Relaxed crystal structures

Li5Pt3Sb4 (P-43m), relaxed in r2SCAN:
{"group": "P-43m", "cell": {"a": 6.191}, "sites": [["Li", "1a", 0, 0, 0], ["Pt", "3c", 0, 0.5, 0.5], ["Sb", "4e", 0.258, 0.258, 0.258], ["Li", "4e", 0.7429, 0.7429, 0.7429]]}

Mg4Pt3Sb4 (P-43m), relaxed in r2SCAN:
{"group": "P-43m", "cell": {"a": 6.257}, "sites": [["Pt", "3c", 0, 0.5, 0.5], ["Sb", "4e", 0.2544, 0.2544, 0.2544], ["Mg", "4e", 0.7575, 0.7575, 0.7575]]}

Mg4Pt3Sb4 (I-42m), relaxed in r2SCAN:
{"group": "I-42m", "cell": {"a": 6.25, "c": 12.439}, "sites": [["Pt", "2b", 0, 0, 0.5], ["Pt", "4d", 0, 0.5, 0.25], ["Sb", "8i", 0.2498, 0.2498, 0.1252], ["Mg", "8i", 0.7587, 0.7587, 0.8789]]}
